Relaxed structures from a DFT study of the aqueous cleavage of the Ge-Ge bond of GeH2(GeH3)-GeH3 (a cluster model of germanium) by two HF; 3 further explicit waters, its parts already together

They can include metastable forms and fragments. Learned potentials proposed many of the starting structures.

The reactants' complex (2 F, 3 Ge, 16 H and 3 O atoms, singlet), relaxed in B3LYP-D4 in a continuum of water:
24
pbc="F F F"
Ge -2.408 -0.303 1.896
Ge -1.592 1.126 0.099
Ge -1.714 -0.022 -2.047
F 1.899 -1.35 -1.805
F 2.849 1.699 0.624
O 1.57 -0.24 2.107
O 2.03 1.309 -1.617
O 0.809 -1.961 0.228
H -1.758 -1.7 1.816
H -2.097 0.293 3.285
H -3.936 -0.485 1.78
H -0.143 1.563 0.387
H -2.452 2.41 0.038
H -1.347 -1.512 -1.889
H -3.148 0.055 -2.613
H -0.755 0.606 -3.081
H 1.408 -1.623 -0.919
H 2.498 1.544 -0.324
H 2.207 -0.637 2.721
H 2.063 0.475 1.65
H 1.108 1.611 -1.672
H 1.985 0.33 -1.749
H 1.077 -1.322 0.953
H -0.153 -1.865 0.133

The products' complex (2 F, 3 Ge, 16 H and 3 O atoms, singlet), relaxed in B3LYP-D4 in a continuum of water:
24
pbc="F F F"
Ge -0.351 2.419 0.411
Ge -1.492 0.368 1.075
Ge -1.931 0.114 -2.84
F 2.892 0.611 0.825
F -0.856 -0.012 2.757
O 1.651 -1.178 2.618
O 1.131 -2.713 0.387
O 1.83 -0.538 -1.019
H -1.407 3.498 0.115
H 0.543 2.874 1.578
H 0.5 2.171 -0.843
H -1.145 -0.919 0.313
H -3.003 0.484 1.342
H -2.148 -1.403 -2.723
H -0.427 0.42 -2.933
H -2.645 0.649 -4.094
H 2.439 0.163 0.026
H -2.514 0.812 -1.595
H 2.158 -0.497 2.133
H 1.277 -2.253 1.253
H 1.499 -1.38 -0.596
H 0.176 -2.873 0.349
H 0.783 -0.759 2.782
H 1.039 -0.06 -1.319
